Relaxed structures from a DFT study of H2O2 adsorbed on amorphous Al2O3 with 7.2 OH per nm²

They can include metastable forms and reference structures, such as a clean host or a free molecule. Learned potentials proposed many of the starting structures, and made any amorphous part.

A slab (Al36H16O63), relaxed in r2SCAN+rVV10 with the first 52 atoms held:
115
Lattice="10.3634 0 0 -0.0736 10.699 0 0 0 29" pbc="T T F"
H 0.559 4.656 5
H 9.607 0.713 5.199
H 5.632 10.403 5.731
O 0.467 5.129 5.829
O 9.748 10.666 5.761
H 9.216 6.821 6.071
O 5.081 10.394 6.52
H 5.85 3.325 6.611
H 1.074 0.032 6.696
O 8.667 6.339 6.703
O 9.895 2.857 6.856
O 7.309 9.059 6.923
O 7.394 1.112 7.008
O 5.21 2.731 7.013
O 2.407 3.369 7.13
Al 9.449 4.684 7.081
Al 1.776 5.05 7.104
O 2.843 6.349 7.106
Al 8.641 10.293 7.097
O 1.708 0.529 7.281
Al 1.059 2.227 7.485
Al 5.694 1.061 7.626
O 7.882 4.029 7.639
O 9.609 8.793 7.656
Al 8.473 2.212 7.85
Al 5.698 9.097 7.78
Al 8.071 7.673 7.858
O 3.776 9.044 8.201
Al 3.864 3.176 8.336
O 0.419 4.942 8.326
O 9.387 0.712 8.424
Al 3.141 7.388 8.432
O 4.031 1.361 8.509
O 6.329 7.542 8.528
Al 2.936 10.63 8.5
O 5.972 10.427 8.972
Al 6.879 4.149 9.114
O 0.801 2.328 9.245
O 5.134 4.168 9.174
Al 10.305 8.272 9.16
O 1.593 7.613 9.329
O 9.011 7.104 9.36
O 7.605 2.534 9.503
O 2.728 4.054 9.619
Al 0.226 0.58 9.739
O 4.096 6.629 9.674
Al 0.954 4.024 9.782
O 1.936 10.629 9.955
O 7.274 5.504 10.122
Al 5.875 6.843 10.183
O 9.971 9.604 10.252
Al 4.009 4.947 10.604
Al 5.902 10.116 10.634
Al 8.895 5.945 10.705
O 10.055 4.552 10.961
Al 8.018 1.816 11.095
Al 1.972 7.255 11.076
O 9.745 1.324 11.221
O 6.374 8.443 11.186
O 4.393 10.526 11.456
O 6.889 0.549 11.584
O 2.467 5.641 11.572
O 5.229 5.973 11.625
O 0.242 7.407 11.646
Al 2.56 10.394 11.716
O 4.496 3.577 11.774
Al 10.087 9.117 11.89
O 2.737 8.509 12.046
O 7.614 3.114 12.197
O 2.276 1.451 12.277
O 8.6 5.93 12.517
O 0.873 10.209 12.54
Al 0.401 1.187 12.738
Al 3.456 2.597 12.817
Al 5.989 3.336 12.784
Al 9.671 4.383 12.813
Al 7.043 8.506 12.869
Al 5.302 0.248 13.005
O 8.795 8.625 12.952
Al 2.254 5.353 13.313
Al 5.106 6.144 13.327
O 0.266 2.913 13.353
O 5.034 1.914 13.491
Al 9.941 7.056 13.479
O 0.54 5.535 13.552
H 1.209 3.247 13.676
O 2.593 3.735 13.806
O 6.466 7.149 13.804
O 6.53 9.976 13.784
O 3.66 10.124 13.776
O 9.329 0.915 13.898
O 6.026 4.718 13.923
O 3.466 6.578 13.888
Al 2.813 8.347 13.911
Al 7.619 5.641 14.092
O 0.949 8.081 14.175
O 8.643 4.157 14.356
H 3.383 10.567 14.593
Al 7.963 10.662 14.637
H 0.68 8.845 14.728
Al 9.111 2.506 14.792
O 8.821 6.754 14.946
O 1.604 0.726 15.317
O 7.546 1.594 15.319
H 8.534 7.602 15.347
O 3.081 8.642 15.67
H 1.033 1.409 15.784
O 8.426 9.447 15.779
O 1.01 10.208 15.933
H 6.879 1.832 15.963
H 1.861 9.686 16.056
O 10.182 2.43 16.175
H 2.996 7.871 16.234
H 9.227 9.652 16.273
H 0.093 3.245 16.597

A slab (Al36H16O63), relaxed in r2SCAN+rVV10 with the first 52 atoms held:
115
Lattice="10.3634 0 0 -0.0736 10.699 0 0 0 29" pbc="T T F"
H 0.559 4.656 5
H 9.607 0.713 5.199
H 5.632 10.403 5.731
O 0.467 5.129 5.829
O 9.748 10.666 5.761
H 9.216 6.821 6.071
O 5.081 10.394 6.52
H 5.85 3.325 6.611
H 1.074 0.032 6.696
O 8.667 6.339 6.703
O 9.895 2.857 6.856
O 7.309 9.059 6.923
O 7.394 1.112 7.008
O 5.21 2.731 7.013
O 2.407 3.369 7.13
Al 9.449 4.684 7.081
Al 1.776 5.05 7.104
O 2.843 6.349 7.106
Al 8.641 10.293 7.097
O 1.708 0.529 7.281
Al 1.059 2.227 7.485
Al 5.694 1.061 7.626
O 7.882 4.029 7.639
O 9.609 8.793 7.656
Al 8.473 2.212 7.85
Al 5.698 9.097 7.78
Al 8.071 7.673 7.858
O 3.776 9.044 8.201
Al 3.864 3.176 8.336
O 0.419 4.942 8.326
O 9.387 0.712 8.424
Al 3.141 7.388 8.432
O 4.031 1.361 8.509
O 6.329 7.542 8.528
Al 2.936 10.63 8.5
O 5.972 10.427 8.972
Al 6.879 4.149 9.114
O 0.801 2.328 9.245
O 5.134 4.168 9.174
Al 10.305 8.272 9.16
O 1.593 7.613 9.329
O 9.011 7.104 9.36
O 7.605 2.534 9.503
O 2.728 4.054 9.619
Al 0.226 0.58 9.739
O 4.096 6.629 9.674
Al 0.954 4.024 9.782
O 1.936 10.629 9.955
O 7.274 5.504 10.122
Al 5.875 6.843 10.183
O 9.971 9.604 10.252
Al 4.009 4.947 10.604
Al 5.911 10.12 10.636
Al 8.893 5.942 10.704
O 10.059 4.554 10.964
Al 8.024 1.818 11.091
Al 1.973 7.26 11.08
O 9.753 1.333 11.218
O 6.376 8.439 11.182
O 4.399 10.527 11.454
O 6.913 0.541 11.578
O 2.465 5.643 11.57
O 5.229 5.972 11.625
O 0.244 7.416 11.66
Al 2.565 10.39 11.717
O 4.497 3.576 11.776
Al 10.082 9.123 11.892
O 2.735 8.509 12.055
O 7.62 3.114 12.196
O 2.284 1.448 12.291
O 8.605 5.932 12.519
O 0.875 10.212 12.524
Al 0.411 1.192 12.727
Al 3.463 2.598 12.826
Al 5.994 3.332 12.779
Al 9.68 4.384 12.817
Al 7.04 8.499 12.862
Al 5.281 0.232 13.02
O 8.793 8.637 12.967
Al 2.259 5.359 13.312
Al 5.106 6.142 13.329
O 0.273 2.913 13.364
O 5.042 1.91 13.49
Al 9.942 7.061 13.482
O 0.545 5.542 13.557
H 1.222 3.247 13.685
O 2.593 3.74 13.805
O 6.47 7.143 13.803
O 6.529 9.968 13.775
O 3.667 10.116 13.786
O 9.349 0.906 13.896
O 6.028 4.713 13.921
O 3.467 6.582 13.884
Al 2.819 8.365 13.928
Al 7.621 5.636 14.091
O 0.945 8.096 14.199
O 8.65 4.154 14.358
H 3.387 10.601 14.604
Al 7.97 10.653 14.609
Al 9.114 2.501 14.791
H 0.664 8.808 14.793
O 8.824 6.748 14.948
O 7.548 1.577 15.297
O 1.321 0.372 15.351
H 8.536 7.591 15.354
O 3.079 8.602 15.691
H 0.836 1.103 15.83
O 8.43 9.437 15.761
H 6.816 1.838 15.856
O 2.622 0.397 16.019
O 10.138 2.351 16.2
H 2.84 7.857 16.245
H 2.675 10.108 16.171
H 8.958 9.694 16.519
H 0.218 3.122 16.556

A slab (Al36H16O63), relaxed in r2SCAN+rVV10 with the first 52 atoms held:
115
Lattice="10.3634 0 0 -0.0736 10.699 0 0 0 29" pbc="T T F"
H 0.559 4.656 5
H 9.607 0.713 5.199
H 5.632 10.403 5.731
O 0.467 5.129 5.829
O 9.748 10.666 5.761
H 9.216 6.821 6.071
O 5.081 10.394 6.52
H 5.85 3.325 6.611
H 1.074 0.032 6.696
O 8.667 6.339 6.703
O 9.895 2.857 6.856
O 7.309 9.059 6.923
O 7.394 1.112 7.008
O 5.21 2.731 7.013
O 2.407 3.369 7.13
Al 9.449 4.684 7.081
Al 1.776 5.05 7.104
O 2.843 6.349 7.106
Al 8.641 10.293 7.097
O 1.708 0.529 7.281
Al 1.059 2.227 7.485
Al 5.694 1.061 7.626
O 7.882 4.029 7.639
O 9.609 8.793 7.656
Al 8.473 2.212 7.85
Al 5.698 9.097 7.78
Al 8.071 7.673 7.858
O 3.776 9.044 8.201
Al 3.864 3.176 8.336
O 0.419 4.942 8.326
O 9.387 0.712 8.424
Al 3.141 7.388 8.432
O 4.031 1.361 8.509
O 6.329 7.542 8.528
Al 2.936 10.63 8.5
O 5.972 10.427 8.972
Al 6.879 4.149 9.114
O 0.801 2.328 9.245
O 5.134 4.168 9.174
Al 10.305 8.272 9.16
O 1.593 7.613 9.329
O 9.011 7.104 9.36
O 7.605 2.534 9.503
O 2.728 4.054 9.619
Al 0.226 0.58 9.739
O 4.096 6.629 9.674
Al 0.954 4.024 9.782
O 1.936 10.629 9.955
O 7.274 5.504 10.122
Al 5.875 6.843 10.183
O 9.971 9.604 10.252
Al 4.009 4.947 10.604
Al 5.901 10.116 10.635
Al 8.894 5.946 10.706
O 10.056 4.553 10.961
Al 8.016 1.817 11.094
Al 1.97 7.253 11.078
O 9.743 1.327 11.216
O 6.373 8.443 11.187
O 4.393 10.523 11.46
O 6.889 0.548 11.586
O 2.466 5.639 11.573
O 5.233 5.97 11.621
O 0.24 7.407 11.649
Al 2.56 10.388 11.715
O 4.498 3.577 11.773
Al 10.087 9.116 11.891
O 2.728 8.508 12.053
O 7.614 3.113 12.196
O 2.282 1.446 12.288
O 8.6 5.931 12.518
O 0.871 10.214 12.533
Al 0.399 1.191 12.727
Al 3.459 2.599 12.817
Al 5.991 3.338 12.784
Al 9.677 4.386 12.814
Al 7.043 8.508 12.87
Al 5.301 0.25 13.009
O 8.793 8.629 12.953
O 0.271 2.914 13.348
Al 2.258 5.357 13.319
Al 5.109 6.144 13.322
O 5.036 1.917 13.493
Al 9.942 7.059 13.483
O 0.543 5.539 13.553
H 1.217 3.248 13.672
O 2.593 3.735 13.804
O 6.463 7.153 13.809
O 6.529 9.978 13.79
O 3.674 10.115 13.792
O 9.338 0.914 13.896
O 6.03 4.719 13.921
O 3.474 6.583 13.874
Al 2.79 8.335 13.925
Al 7.622 5.639 14.093
O 0.939 8.099 14.175
O 8.65 4.156 14.356
H 3.321 10.576 14.57
Al 7.97 10.664 14.635
Al 9.128 2.507 14.792
H 0.668 8.82 14.783
O 8.82 6.756 14.946
O 7.56 1.597 15.321
H 8.531 7.603 15.348
O 1.605 0.631 15.397
O 2.946 8.56 15.709
H 1.035 1.34 15.822
O 8.411 9.446 15.783
H 6.907 1.838 15.977
O 0.966 10.143 16.032
H 3.819 8.645 16.095
H 1.804 9.592 16.147
O 10.206 2.419 16.167
H 9.217 9.639 16.275
H 0.142 3.229 16.581

A slab (Al36H16O63), relaxed in r2SCAN+rVV10 with the first 52 atoms held:
115
Lattice="10.3634 0 0 -0.0736 10.699 0 0 0 29" pbc="T T F"
H 0.559 4.656 5
H 9.607 0.713 5.199
H 5.632 10.403 5.731
O 0.467 5.129 5.829
O 9.748 10.666 5.761
H 9.216 6.821 6.071
O 5.081 10.394 6.52
H 5.85 3.325 6.611
H 1.074 0.032 6.696
O 8.667 6.339 6.703
O 9.895 2.857 6.856
O 7.309 9.059 6.923
O 7.394 1.112 7.008
O 5.21 2.731 7.013
O 2.407 3.369 7.13
Al 9.449 4.684 7.081
Al 1.776 5.05 7.104
O 2.843 6.349 7.106
Al 8.641 10.293 7.097
O 1.708 0.529 7.281
Al 1.059 2.227 7.485
Al 5.694 1.061 7.626
O 7.882 4.029 7.639
O 9.609 8.793 7.656
Al 8.473 2.212 7.85
Al 5.698 9.097 7.78
Al 8.071 7.673 7.858
O 3.776 9.044 8.201
Al 3.864 3.176 8.336
O 0.419 4.942 8.326
O 9.387 0.712 8.424
Al 3.141 7.388 8.432
O 4.031 1.361 8.509
O 6.329 7.542 8.528
Al 2.936 10.63 8.5
O 5.972 10.427 8.972
Al 6.879 4.149 9.114
O 0.801 2.328 9.245
O 5.134 4.168 9.174
Al 10.305 8.272 9.16
O 1.593 7.613 9.329
O 9.011 7.104 9.36
O 7.605 2.534 9.503
O 2.728 4.054 9.619
Al 0.226 0.58 9.739
O 4.096 6.629 9.674
Al 0.954 4.024 9.782
O 1.936 10.629 9.955
O 7.274 5.504 10.122
Al 5.875 6.843 10.183
O 9.971 9.604 10.252
Al 4.009 4.947 10.604
Al 5.89 10.121 10.644
Al 8.886 5.941 10.719
O 10.05 4.548 10.955
Al 8.024 1.815 11.083
Al 1.991 7.266 11.08
O 9.75 1.329 11.211
O 6.369 8.445 11.204
O 4.391 10.538 11.503
O 6.892 0.557 11.576
O 2.482 5.65 11.57
O 5.241 5.962 11.617
O 4.512 3.553 11.745
O 0.268 7.421 11.658
Al 2.555 10.395 11.686
Al 10.094 9.124 11.897
O 2.742 8.532 12.056
O 7.65 3.127 12.172
O 2.308 1.427 12.325
O 8.603 5.931 12.539
O 0.883 10.222 12.53
Al 0.402 1.201 12.711
Al 6.016 3.327 12.735
Al 3.497 2.586 12.825
Al 9.642 4.363 12.811
Al 7.068 8.492 12.886
Al 5.35 0.231 13.048
O 8.816 8.622 12.96
Al 2.269 5.352 13.312
Al 5.137 6.144 13.316
O 0.296 2.91 13.357
Al 9.966 7.028 13.444
O 5.082 1.916 13.489
O 0.549 5.496 13.529
H 1.236 3.252 13.654
O 2.638 3.737 13.8
O 6.492 7.135 13.834
O 6.627 9.989 13.792
O 9.404 0.914 13.925
O 6.012 4.685 13.9
O 3.503 6.563 13.875
Al 2.855 8.33 13.925
O 3.894 9.984 13.908
O 1.003 8.034 14.156
O 8.655 4.125 14.349
Al 7.632 5.639 14.253
Al 8.049 10.65 14.665
Al 9.184 2.504 14.862
H 3.902 10.03 14.883
O 8.929 6.783 14.955
H 0.882 8.271 15.085
O 7.634 1.559 15.387
H 8.65 7.636 15.354
H 5.907 4.185 15.554
O 3 8.598 15.691
O 8.494 9.415 15.802
H 7.073 1.799 16.126
O 7.144 5.405 16.231
O 10.068 2.536 16.337
H 3.191 7.86 16.267
H 0.494 3.065 16.438
O 6.241 4.288 16.481
H 7.98 5.065 16.593
H 8.991 9.667 16.581
